Relaxed structures: R-3c Ga2O3(01-12) on C2/c BiVO4(010)

1 cell of Ga2O3(01-12) on 1 of BiVO4(010), with [2-1-10] along [001]; the film is strained by +2.5% and −3.8% in the plane and +0.9% along its normal. The learned potential PET-MAD placed the film on the substrate, for up to three pairs of terminations. DFT then relaxed up to 6 Å on each side of the interface, with the rest of the substrate held and the rest of the film rigid, and the same atoms of each slab alone.

The interface (8 Bi, 20 Ga, 62 O and 8 V atoms), relaxed in r2SCAN+rVV10:
98
Lattice="5.1104 0 0 0.0016 5.1177 0 0 0 53.76" pbc="T T F"
O 2.017 1.145 6.739
O 0.517 3.979 6.743
V 1.276 0.001 7.681
Bi 3.841 2.563 7.714
O 5.075 0.831 8.586
O 2.606 4.291 8.567
O 2.585 1.801 9.526
O 5.09 3.321 9.519
V 1.279 2.558 10.421
Bi 3.837 5.117 10.424
O 0.594 1.327 11.367
O 1.96 3.794 11.361
O 3.12 1.288 12.469
O 4.547 3.829 12.469
Bi 1.278 0 13.386
V 3.834 2.559 13.391
O 0 1.835 14.307
O 2.557 3.282 14.307
O 2.556 0.724 15.346
O 0.001 4.394 15.346
V 3.833 0 16.262
Bi 1.278 2.559 16.267
O 4.546 1.271 17.184
O 3.121 3.847 17.184
O 1.991 1.271 18.252
O 0.566 3.847 18.252
V 1.278 0 19.173
Bi 3.834 2.559 19.168
O 0.001 0.724 20.09
O 2.556 4.394 20.09
O 2.555 1.835 21.128
O 0.001 3.282 21.128
Bi 3.833 0 22.049
V 1.278 2.559 22.044
O 0.565 1.288 22.966
O 1.992 3.83 22.966
O 3.123 1.31 24.024
O 4.562 3.84 24.016
Bi 1.232 5.096 24.913
V 3.823 2.569 24.955
O 5.043 1.804 25.883
O 2.527 3.251 25.871
O 4.972 4.363 26.702
O 2.437 0.691 27.086
V 3.835 4.998 27.755
Bi 1.328 2.45 27.949
O 4.712 0.987 28.729
O 3.32 3.637 28.688
O 1.961 1.626 30
O 1.034 4.079 30.233
Ga 0.329 0.731 30.535
Ga 2.791 3.353 30.561
O 4.347 2.179 31.252
O 3.833 4.77 31.281
Ga 0.307 3.565 32.019
Ga 2.865 1.036 32.1
O 1.087 0.35 32.404
O 2.089 2.856 32.417
O 3.651 1.183 33.842
O 4.669 3.741 33.805
Ga 0.318 0.47 34.157
Ga 2.894 3.036 34.164
O 1.333 1.869 34.945
O 1.874 4.43 34.936
Ga 2.893 0.709 35.713
Ga 0.318 3.268 35.713
O 4.673 0 36.042
O 3.649 2.558 36.042
O 2.118 0.871 37.48
O 1.094 3.429 37.48
Ga 0.339 0.163 37.808
Ga 2.874 2.721 37.809
O 4.433 1.558 38.593
O 3.891 4.118 38.591
Ga 2.872 0.398 39.375
Ga 0.338 2.956 39.374
O 2.119 2.248 39.704
O 1.095 4.806 39.704
O 3.648 0.559 41.142
O 4.674 3.119 41.142
Ga 2.895 2.41 41.47
Ga 0.319 4.968 41.471
O 1.335 1.248 42.253
O 1.878 3.806 42.255
Ga 2.886 0.089 43.029
Ga 0.324 2.647 43.03
O 3.662 1.932 43.39
O 4.661 4.489 43.387
O 2.087 0.234 44.757
O 1.128 2.793 44.756
Ga 2.937 2.075 45.179
Ga 0.279 4.633 45.176
O 4.479 0.977 45.993
O 3.85 3.537 45.993
Ga 0.546 2.31 46.578
Ga 2.67 4.867 46.577
O 2.172 1.5 47.012
O 1.046 4.058 47.012

The strained slab of R-3c Ga2O3(01-12) alone (20 Ga and 30 O atoms), relaxed in r2SCAN+rVV10:
50
Lattice="5.1104 0 0 0.0016 5.1177 0 0 0 30.24" pbc="T T F"
O 2.159 1.609 6.723
O 1.049 4.168 6.723
Ga 0.535 0.801 7.144
Ga 2.672 3.36 7.144
O 4.467 2.14 7.727
O 3.851 4.698 7.728
Ga 2.927 1.039 8.541
Ga 0.28 3.598 8.541
O 1.119 0.331 8.969
O 2.087 2.89 8.968
O 3.659 1.18 10.326
O 4.658 3.74 10.326
Ga 0.32 0.471 10.692
Ga 2.886 3.029 10.691
O 1.336 1.867 11.477
O 1.871 4.425 11.476
Ga 2.89 0.704 12.235
Ga 0.315 3.263 12.235
O 3.646 2.553 12.564
O 4.672 5.113 12.564
O 2.115 0.866 14.002
O 1.091 3.424 14.002
Ga 0.336 0.158 14.331
Ga 2.871 2.716 14.331
O 4.43 1.553 15.115
O 3.888 4.113 15.113
Ga 2.869 0.392 15.897
Ga 0.335 2.951 15.897
O 2.116 2.243 16.226
O 1.092 4.8 16.226
O 3.646 0.554 17.664
O 4.671 3.114 17.664
Ga 2.892 2.405 17.992
Ga 0.316 4.963 17.993
O 1.332 1.243 18.775
O 1.875 3.801 18.777
Ga 2.884 0.084 19.551
Ga 0.321 2.641 19.553
O 3.659 1.927 19.912
O 4.658 4.484 19.91
O 2.084 0.229 21.279
O 1.125 2.788 21.278
Ga 2.934 2.07 21.701
Ga 0.276 4.628 21.698
O 4.476 0.972 22.516
O 3.848 3.532 22.515
Ga 0.543 2.304 23.1
Ga 2.667 4.862 23.1
O 2.169 1.495 23.535
O 1.043 4.052 23.534

The interface (8 Bi, 20 Ga, 62 O and 8 V atoms), relaxed in r2SCAN+rVV10:
98
Lattice="5.1104 0 0 0.0016 5.1177 0 0 0 53.76" pbc="T T F"
O 2.406 1.825 6.709
O 0.123 3.327 6.738
V 1.275 2.559 7.664
Bi 3.843 5.098 7.695
O 0.452 1.229 8.55
O 2.111 3.873 8.561
O 3.075 1.259 9.507
O 4.592 3.86 9.508
Bi 1.28 0.001 10.41
V 3.83 2.558 10.406
O 5.068 1.871 11.347
O 2.597 3.245 11.351
O 2.556 0.724 12.438
O 0.001 4.394 12.438
V 3.833 0 13.354
Bi 1.278 2.559 13.359
O 4.546 1.271 14.276
O 3.121 3.847 14.276
O 1.991 1.271 15.344
O 0.566 3.847 15.344
V 1.278 0 16.266
Bi 3.834 2.559 16.261
O 0.001 0.724 17.182
O 2.556 4.394 17.182
O 2.555 1.835 18.22
O 0.001 3.282 18.22
Bi 3.833 0 19.141
V 1.278 2.559 19.136
O 0.565 1.288 20.058
O 1.992 3.83 20.058
O 3.12 1.288 21.126
O 4.547 3.829 21.126
Bi 1.278 0 22.043
V 3.834 2.559 22.048
O 0 1.835 22.964
O 2.557 3.282 22.964
O 2.581 0.704 24.023
O 5.062 4.377 23.984
Bi 1.24 2.613 24.877
V 3.84 0.023 24.979
O 4.551 1.38 25.802
O 3.027 3.948 25.918
O 0.409 4.109 26.581
O 2.157 1.264 27.035
V 1.232 5.05 27.689
Bi 3.737 2.491 27.95
O 0.067 0.746 28.654
O 1.954 3.842 28.687
O 3.038 1.62 29.973
O 4.013 4.03 30.309
Ga 4.658 0.691 30.541
Ga 2.25 3.334 30.579
O 0.67 2.133 31.23
O 1.194 4.732 31.301
Ga 4.722 3.521 32.044
Ga 2.135 1.006 32.124
O 3.919 0.336 32.426
O 2.919 2.821 32.441
O 0.34 3.71 33.823
O 1.349 1.155 33.863
Ga 4.681 0.443 34.175
Ga 2.117 3.005 34.186
O 3.669 1.841 34.97
O 3.134 4.404 34.955
Ga 2.11 0.68 35.735
Ga 4.686 3.239 35.734
O 1.356 2.53 36.064
O 0.332 5.088 36.064
O 2.886 0.842 37.502
O 3.911 3.401 37.502
Ga 4.666 0.133 37.831
Ga 2.132 2.693 37.83
O 0.573 1.531 38.613
O 1.116 4.089 38.615
Ga 2.13 0.369 39.396
Ga 4.665 2.928 39.397
O 2.886 2.218 39.726
O 3.912 4.778 39.726
O 1.355 0.531 41.163
O 0.332 3.089 41.164
Ga 2.111 2.381 41.492
Ga 4.688 4.94 41.492
O 3.67 1.218 42.277
O 3.129 3.778 42.275
Ga 2.115 0.059 43.052
Ga 4.68 2.619 43.051
O 1.342 1.902 43.409
O 0.345 4.462 43.411
O 2.92 0.205 44.778
O 3.881 2.764 44.779
Ga 2.071 2.046 45.197
Ga 4.73 4.605 45.201
O 0.532 0.95 46.015
O 1.162 3.507 46.015
Ga 4.461 2.28 46.599
Ga 2.34 4.84 46.6
O 2.837 1.47 47.033
O 3.965 4.03 47.034
